Relaxed structures from a DFT study of an O vacancy near the interface of amorphous Al2O3 on amorphous InGa3Zn2O8

They can include metastable forms and reference structures, such as a clean host or a free molecule. Learned potentials proposed many of the starting structures, and made any amorphous part.

A periodic cell (Al52Ga30In10O157Zn20), relaxed in HSE06:
269
Lattice="11 0 0 0 11 0 0 0 25.3497" pbc="T T T"
Ga 8.312 3.834 0.241
O 7.828 9.251 0.23
Zn 6.963 0.056 0.346
O 0.264 9.871 0.254
O 5.411 7.133 0.421
In 2.476 3.785 0.462
Zn 3.628 0.613 0.633
Ga 5.48 5.167 0.914
Ga 3.443 7.251 0.922
Ga 9.54 9.061 0.944
O 8.971 5.412 1.121
O 5.755 3.106 1.164
O 3.633 5.37 1.163
In 10.988 6.143 1.235
O 1.516 7.728 1.191
O 2.986 2.194 1.686
O 8.941 2.81 1.653
Zn 10.868 2.82 1.722
O 3.297 10.049 1.696
O 0.352 0.943 1.76
Zn 1.44 9.667 1.873
O 6.219 0.273 2.149
O 9.03 10.407 2.221
O 0.775 4.412 2.324
O 9.892 7.725 2.315
Ga 6.066 2.023 2.569
O 5.982 5.499 2.714
Zn 8.303 6.388 2.69
O 3.963 7.758 2.711
O 7.23 7.957 3.008
Ga 10.31 0.305 3.152
Zn 8.596 3.68 3.278
Ga 5.625 7.252 3.347
Ga 3.89 9.82 3.404
In 7.311 9.968 3.393
Ga 2.855 1.949 3.464
O 0.421 9.776 3.605
O 4.676 2.5 3.835
Zn 4.781 4.525 3.836
O 7.269 2.363 3.937
O 0.958 6.672 3.866
Ga 10.724 8.03 3.942
O 2.918 0.285 4.128
Ga 1.291 4.772 4.057
Zn 2.809 7.094 4.226
O 10.038 1.739 4.321
O 8.661 5.243 4.283
O 5.451 9.695 4.359
O 1.792 2.908 4.575
O 3.131 5.176 4.64
O 2.995 8.846 4.991
O 8.574 10.613 4.974
Zn 1.649 10.265 5.108
Ga 8.326 1.463 5.208
O 5.199 7.179 5.159
Ga 5.516 2.429 5.526
O 5.926 4.238 5.568
O 10.068 7.987 5.629
Zn 10.712 2.88 5.849
O 0.545 4.666 5.8
Ga 4.639 8.813 5.939
O 6.673 1.161 6.164
In 7.816 4.976 6.19
Zn 4.823 5.793 6.376
O 8.764 2.845 6.471
In 2.461 3.827 6.494
Zn 10.78 6.306 6.582
O 4.079 2.418 6.716
In 9.114 9.522 6.688
O 0.653 10.268 6.709
O 4.56 10.403 6.974
O 7.108 9.14 7.263
O 0.971 2.47 7.449
Ga 6.327 10.788 7.377
O 9.203 5.706 7.453
O 1.334 7.036 7.523
O 6.323 5.968 7.635
Zn 1.523 0.614 7.735
O 3.644 5.05 7.713
O 4.242 8.019 7.757
Ga 0.888 8.74 7.802
O 8.866 0.245 8.074
Ga 4.453 1.892 8.426
In 8.036 2.2 8.437
O 10.129 8.837 8.449
Ga 3.88 9.748 8.647
O 6.124 1.128 8.711
Zn 2.93 6.683 8.654
In 6.184 7.784 8.766
O 3.152 0.708 8.864
Ga 5.465 4.797 8.929
O 2.074 9.453 8.971
O 7.136 3.961 9.08
Ga 0.375 2.738 9.216
Zn 8.798 5.124 9.225
O 9.647 3.201 9.506
O 4.497 3.267 9.64
O 5.475 9.659 9.644
O 0.264 0.872 9.703
O 1.629 3.945 9.834
Ga 9.593 10.954 9.776
O 4.884 6.268 9.932
O 7.81 7.24 9.939
Ga 9.514 7.888 9.882
Zn 1.936 0.044 10.35
O 10.16 6.245 10.301
Zn 6.275 0.232 10.568
O 8.213 1.003 10.569
O 2.283 6.9 10.708
Ga 3.101 3.336 10.822
O 9.777 9.467 10.948
In 0.805 5.424 11.151
O 2.978 9.848 11.395
O 2.44 1.767 11.547
In 9.113 2.622 11.631
Zn 7.734 6.327 11.732
Ga 4.316 6.414 11.7
Ga 2.208 8.33 11.939
O 10.956 3.571 11.968
O 3.54 4.67 12.031
O 5.314 1.051 12.069
O 8.197 4.494 12.15
O 5.983 6.977 12.362
Zn 3.661 0.207 12.573
O 10.287 1.158 12.829
Ga 1.074 1.583 12.832
Ga 9.818 9.087 12.782
O 8.437 7.87 12.931
O 3.461 7.49 13.038
O 0.605 8.323 12.965
O 0.668 5.64 13.264
Ga 6.183 1.9 13.405
Ga 6.677 8.282 13.504
O 1.941 0.107 13.561
O 8.026 2.157 13.615
O 5.993 3.707 13.694
Al 0.043 4.073 13.677
Al 7.82 4.127 13.837
Zn 4.129 4.217 13.772
O 6.555 10.075 13.789
O 1.274 2.888 14.084
Al 0.728 7.052 14.24
O 9.712 10.063 14.339
Ga 9.438 1.002 14.561
O 9.545 4.083 14.609
O 7.503 5.646 14.8
Al 3.73 7.533 14.865
O 5.534 1.405 15.117
O 4.22 5.753 15.054
O 5.802 7.661 15.097
O 3.347 9.341 15.107
O 10.324 7.303 15.235
Al 1.989 10.516 15.195
O 2.079 6.81 15.291
Al 6.493 10.89 15.32
O 3.316 3.474 15.497
Al 5.895 5.852 15.648
Al 8.784 6.527 15.734
Al 9.968 9.019 15.77
O 8.099 0.413 15.902
O 10.536 1.948 15.892
Al 1.457 2.554 15.856
Al 2.574 5.157 15.904
O 2.301 1.006 16.062
O 0.875 4.319 16.138
O 8.336 8.269 16.114
O 0.633 9.701 16.093
Al 4.833 2.759 16.153
Al 9.862 3.616 16.408
O 5.863 4.188 16.494
O 5.763 9.848 16.517
Al 6.642 8.268 16.738
Al 4.092 9.416 16.727
O 8.154 2.922 16.986
O 9.034 5.239 16.95
O 4.098 7.698 16.978
O 6.747 6.448 17.194
Al 7.378 4.481 17.381
Al 8.084 1.247 17.483
O 4.421 2.001 17.644
O 2.702 5.348 17.647
O 2.941 10.249 17.648
O 1.619 2.581 17.808
Al 1.166 9.662 17.841
Al 2.772 1.087 17.927
O 10.38 3.512 18.226
Al 1.201 4.395 18.198
Al 2.979 7.025 18.153
O 6.649 0.647 18.319
O 1.542 8.008 18.294
O 10.376 9.134 18.36
O 9.456 0.833 18.527
O 0.175 5.811 18.518
O 6.939 8.607 18.459
O 0.997 0.269 18.632
Al 0.016 1.854 18.58
Al 9.564 5.141 18.99
Al 7.365 6.929 18.997
O 7.562 4.917 19.094
Al 10.912 7.47 19.056
Al 5.281 1.657 19.195
O 9.115 6.942 19.215
Al 6.471 10.133 19.363
Al 9.554 10.283 19.437
O 3.52 1.055 19.645
O 4.842 9.386 19.733
O 3.624 6.81 19.756
O 1.812 4.323 20.026
O 6.223 2.914 20.099
O 0.542 1.948 20.288
O 6.164 6.634 20.298
O 8.025 10.034 20.265
Al 1.083 0.238 20.52
Al 6.28 4.732 20.515
O 5.775 0.519 20.601
Al 3.074 5.402 20.619
O 2.273 9.881 20.587
O 9.89 4.74 20.692
Al 3.976 10.66 20.668
O 0.602 7.321 20.77
Al 4.959 7.92 20.766
O 10.556 10.358 20.857
O 4.502 4.5 21.076
Al 1.409 3.074 21.26
Al 1.834 8.443 21.523
Al 6.671 1.834 21.55
Al 0.225 5.703 21.634
O 8.378 2.402 21.971
O 7.29 4.892 22.035
O 3.564 8.008 21.959
O 6.09 8.981 21.978
Al 7.695 9.693 21.968
Al 8.966 4.199 22.145
O 2.821 2.569 22.242
O 2.209 5.809 22.163
O 1.147 0.483 22.302
O 0.424 3.939 22.42
O 3.996 10.917 22.48
Al 4.254 3.647 22.692
O 9.165 9.069 22.743
Al 10.712 10.264 22.667
O 7.256 0.251 22.782
O 5.715 2.632 22.831
O 9.916 6.052 22.801
O 0.909 8.901 23.038
Al 2.64 0.931 23.058
Al 3.396 6.723 23.159
O 4.803 5.695 23.284
Al 5.438 10.333 23.427
Al 8.551 1.46 23.493
Al 6.557 5.67 23.45
Al 9.221 7.457 23.551
O 10.042 0.523 23.888
O 7.469 7.13 23.877
O 9.3 3.724 23.963
Al 0.055 3.933 24.114
O 4.031 3.337 24.462
O 2.748 7.592 24.512
O 2.164 0.582 24.692
Al 5.708 2.491 24.705
O 5.205 0.71 24.788
Al 1.045 8.332 24.78
O 7.531 1.934 24.865
O 6.694 4.608 24.878
Al 6.453 8.308 24.893
O 0.973 5.121 25.006
O 10.288 7.678 24.972
O 0.544 2.579 25.126
Al 0.457 0.734 25.247

A periodic cell (Al52Ga30In10O157Zn20, charge +1, net moment 1 μB), relaxed in HSE06:
269
Lattice="11 0 0 0 11 0 0 0 25.3497" pbc="T T T"
O 5.305 7.684 0.088
O 7.868 9.408 0.062
O 0.251 9.927 0.19
Ga 8.393 3.941 0.308
In 2.491 3.848 0.497
Zn 7.522 0.317 0.62
Zn 3.679 0.642 0.634
Ga 3.561 7.445 0.784
O 3.727 5.505 0.94
Ga 9.555 9.098 0.87
Ga 5.451 4.929 0.996
O 9.098 5.479 1.115
O 1.591 7.838 1.143
O 5.772 3.058 1.199
In 0.125 6.22 1.314
O 3.319 10.036 1.61
O 3.054 2.23 1.678
O 8.991 2.847 1.66
O 0.365 0.948 1.778
Zn 10.915 2.837 1.767
Zn 1.433 9.774 1.855
O 6.267 0.297 2.131
O 8.974 10.54 2.065
O 0.937 4.389 2.256
O 9.89 7.827 2.266
O 4.014 7.762 2.637
Ga 6.043 2.005 2.656
O 5.968 5.508 2.68
Zn 8.363 6.403 2.694
O 7.248 7.969 2.9
Ga 10.252 0.332 3.171
Ga 5.653 7.278 3.333
Ga 3.892 9.78 3.332
Zn 8.696 3.626 3.365
In 7.309 9.958 3.396
Ga 2.869 1.952 3.46
O 0.387 9.819 3.575
O 0.907 6.653 3.657
O 7.288 2.389 3.936
O 4.675 2.507 3.869
Zn 4.836 4.563 3.94
Ga 10.724 8.062 3.915
O 2.914 0.253 4.036
Ga 1.327 4.745 4.037
Zn 2.775 7.09 4.071
O 10.003 1.847 4.266
O 8.649 5.26 4.271
O 5.448 9.643 4.297
O 1.812 2.905 4.57
O 3.123 5.221 4.579
O 2.988 8.809 4.902
O 8.686 10.634 4.855
O 5.248 7.149 5.132
Zn 1.671 10.26 5.084
Ga 8.31 1.466 5.215
Ga 5.486 2.406 5.584
O 5.907 4.215 5.606
O 10.079 7.979 5.595
O 0.536 4.689 5.747
Zn 10.658 2.926 5.889
Ga 4.624 8.778 5.896
O 6.644 1.074 6.079
In 7.798 4.994 6.194
Zn 4.796 5.839 6.417
O 8.719 2.842 6.477
In 2.432 3.824 6.517
Zn 10.768 6.303 6.587
O 4.031 2.385 6.726
In 9.123 9.527 6.661
O 0.684 10.25 6.688
O 4.539 10.371 6.919
O 7.111 9.118 7.196
O 0.93 2.485 7.439
Ga 6.306 10.754 7.368
O 9.207 5.685 7.457
O 1.333 7.017 7.503
O 6.326 5.944 7.636
Zn 1.504 0.634 7.701
O 3.629 5.037 7.713
O 4.246 7.978 7.697
Ga 0.89 8.724 7.794
O 8.852 0.234 8.038
Ga 4.42 1.868 8.439
O 10.126 8.825 8.432
In 8.019 2.194 8.461
Ga 3.866 9.716 8.595
O 6.106 1.12 8.669
Zn 2.915 6.672 8.662
In 6.193 7.771 8.741
O 3.127 0.661 8.843
Ga 5.462 4.778 8.948
O 2.09 9.367 8.987
O 7.128 3.955 9.138
Ga 0.358 2.715 9.226
Zn 8.792 5.108 9.233
O 9.634 3.187 9.519
O 4.481 3.243 9.647
O 5.475 9.653 9.575
O 0.254 0.841 9.685
Ga 9.578 10.921 9.746
O 1.615 3.924 9.836
O 4.86 6.265 9.914
O 7.802 7.221 9.938
Ga 9.511 7.861 9.863
O 10.153 6.224 10.316
Zn 1.911 10.976 10.318
Zn 6.261 0.213 10.544
O 8.192 0.977 10.546
O 2.288 6.87 10.737
Ga 3.082 3.309 10.822
O 9.766 9.436 10.936
In 0.795 5.393 11.159
O 2.957 9.823 11.41
O 2.423 1.739 11.548
In 9.082 2.598 11.621
Zn 7.705 6.296 11.722
Ga 4.266 6.4 11.679
O 10.945 3.523 11.975
O 3.519 4.646 12.031
Ga 2.18 8.312 11.953
O 5.3 1.019 12.064
O 8.185 4.466 12.181
O 5.944 6.94 12.363
Zn 3.616 0.216 12.549
O 10.241 1.135 12.83
Ga 1.027 1.565 12.797
Ga 9.784 9.047 12.756
O 8.406 7.829 12.95
O 0.579 8.29 12.991
O 3.423 7.457 13.058
O 0.656 5.587 13.289
Ga 6.16 1.855 13.407
Ga 6.64 8.246 13.494
O 1.885 0.086 13.552
O 7.997 2.113 13.651
O 5.979 3.662 13.73
Al 0.007 4.025 13.681
Zn 4.132 4.183 13.749
O 6.529 10.035 13.806
Al 7.794 4.087 13.855
O 1.218 2.825 14.106
Al 0.706 7.007 14.248
O 9.669 10.034 14.314
Ga 9.396 0.965 14.554
O 9.517 4.036 14.636
O 7.476 5.602 14.839
Al 3.695 7.485 14.859
O 5.514 1.369 15.131
O 4.192 5.706 15.058
O 5.77 7.63 15.11
O 3.266 9.291 15.119
O 10.296 7.261 15.241
Al 1.915 10.472 15.165
O 2.046 6.753 15.328
Al 6.463 10.855 15.326
O 3.296 3.403 15.477
Al 5.864 5.824 15.666
Al 8.761 6.488 15.745
Al 9.922 8.985 15.716
O 8.066 0.354 15.944
O 10.493 1.878 15.938
Al 1.414 2.472 15.861
Al 2.543 5.062 15.852
O 2.272 0.925 16.087
O 0.833 4.245 16.147
O 8.317 8.235 16.141
O 0.564 9.68 16.12
Al 4.818 2.723 16.155
Al 9.833 3.558 16.413
O 5.83 4.164 16.53
O 5.715 9.826 16.529
Al 6.613 8.259 16.737
Al 4.039 9.39 16.705
O 8.121 2.867 17.044
O 9.003 5.196 16.977
O 4.062 7.67 16.988
O 6.709 6.447 17.222
Al 7.347 4.432 17.404
Al 8.064 1.183 17.519
O 2.672 5.242 17.595
O 4.429 1.959 17.662
O 2.948 10.195 17.726
O 1.6 2.521 17.813
Al 2.775 1.041 17.933
Al 1.122 9.649 17.858
Al 2.845 6.934 18.001
O 10.361 3.477 18.234
Al 1.158 4.332 18.153
O 1.494 7.984 18.263
O 6.645 0.582 18.426
O 0.184 5.797 18.494
O 6.913 8.615 18.48
O 10.374 9.133 18.499
O 9.405 0.775 18.614
Al 10.986 1.808 18.586
O 0.994 0.243 18.666
Al 9.564 5.138 18.941
Al 7.351 6.919 18.973
O 7.533 4.924 19.111
Al 10.892 7.452 19.061
Al 5.284 1.619 19.228
O 9.098 6.929 19.184
Al 6.501 10.087 19.462
O 3.502 6.67 19.615
Al 9.499 10.233 19.557
O 3.569 1.008 19.669
O 1.762 4.254 20.004
O 4.945 9.335 20.018
O 6.249 2.908 20.078
O 0.508 1.928 20.294
O 6.108 6.644 20.281
Al 1.055 0.23 20.535
Al 6.286 4.733 20.509
Al 4.675 7.67 20.465
O 7.974 9.894 20.467
O 9.923 4.811 20.648
Al 3.039 5.278 20.575
O 2.269 9.872 20.63
Al 3.939 10.644 20.736
O 5.834 0.511 20.754
O 0.603 7.321 20.781
O 10.521 10.402 20.946
O 4.518 4.478 21.054
Al 1.36 3.047 21.276
Al 6.829 1.944 21.501
Al 0.269 5.69 21.598
Al 1.814 8.438 21.552
O 8.483 2.591 21.909
O 3.58 7.905 21.867
O 7.276 4.927 22.049
Al 9.023 4.346 22.12
O 2.211 5.744 22.117
Al 7.804 9.873 22.241
O 1.164 0.544 22.307
O 2.807 2.65 22.274
O 0.373 3.933 22.419
O 3.972 0.048 22.493
O 7.43 0.552 22.739
Al 4.291 3.662 22.723
Al 10.757 10.345 22.744
O 5.731 2.536 22.827
O 9.926 6.02 22.786
O 9.249 9.128 22.866
O 0.928 8.956 23.032
Al 2.616 1.029 23.093
Al 3.394 6.661 23.13
O 6.279 9.409 23.113
Al 5.599 0.098 23.197
O 4.8 5.613 23.274
Al 8.723 1.794 23.517
Al 6.555 5.683 23.487
Al 9.304 7.455 23.55
O 7.544 7.123 23.813
O 10.085 0.665 23.906
O 9.323 3.688 23.986
Al 0.091 3.981 24.136
O 2.696 7.59 24.394
O 4.1 3.306 24.494
Al 6.609 8.44 24.635
O 2.187 0.633 24.715
O 5.308 0.719 24.815
Al 5.763 2.487 24.767
Al 1.071 8.371 24.765
O 7.594 2.026 24.898
O 6.727 4.676 24.951
O 1.005 5.185 24.991
O 10.335 7.689 24.963
O 0.593 2.637 25.147
Al 0.483 0.797 25.276
